Relaxed crystal structures

LiAuF6 (P-31c), relaxed in r2SCAN:
{"group": "P-31c", "cell": {"a": 4.886, "c": 9.315}, "sites": [["Au", "2b", 0, 0, 0], ["Li", "2c", "1/3", "2/3", 0.25], ["F", "12i", 0.3129, 0.3217, 0.1197]]}

LiAuF6 (P21/c), relaxed in r2SCAN:
{"group": "P2_1/n", "cell": {"a": 5.048, "b": 5.36, "c": 7.456, "beta": 90.74}, "sites": [["Au", "2a", 0, 0, 0], ["Li", "2d", 0, 0, 0.5], ["F", "4e", 0.1292, 0.9703, 0.241], ["F", "4e", 0.691, 0.8161, 0.0628], ["F", "4e", 0.1725, 0.6955, 0.9393]]}

LiAuF6 (R-3c), relaxed in r2SCAN:
{"group": "R-3c", "cell": {"a": 4.888, "c": 29.257}, "sites": [["Au", "6b", 0, 0, 0], ["Li", "6a", 0, 0, 0.25], ["F", "36f", 0.3242, 0.3049, 0.0386]]}

Li2AuF6 (C2/m), relaxed in r2SCAN:
{"group": "C2/m", "cell": {"a": 5.064, "b": 8.48, "c": 4.535, "beta": 91.56}, "sites": [["Au", "2a", 0, 0, 0], ["Li", "4h", 0, 0.3398, 0.5], ["F", "4i", 0.6556, 0, 0.2683], ["F", "8j", 0.1543, 0.1647, 0.2491]]}

LiAuF6 (P63/m), relaxed in r2SCAN:
{"group": "P6_3/m", "cell": {"a": 4.851, "c": 9.856}, "sites": [["Au", "2b", 0, 0, 0], ["Li", "2c", "1/3", "2/3", 0.25], ["F", "12i", 0.3097, 0.3247, 0.1145]]}
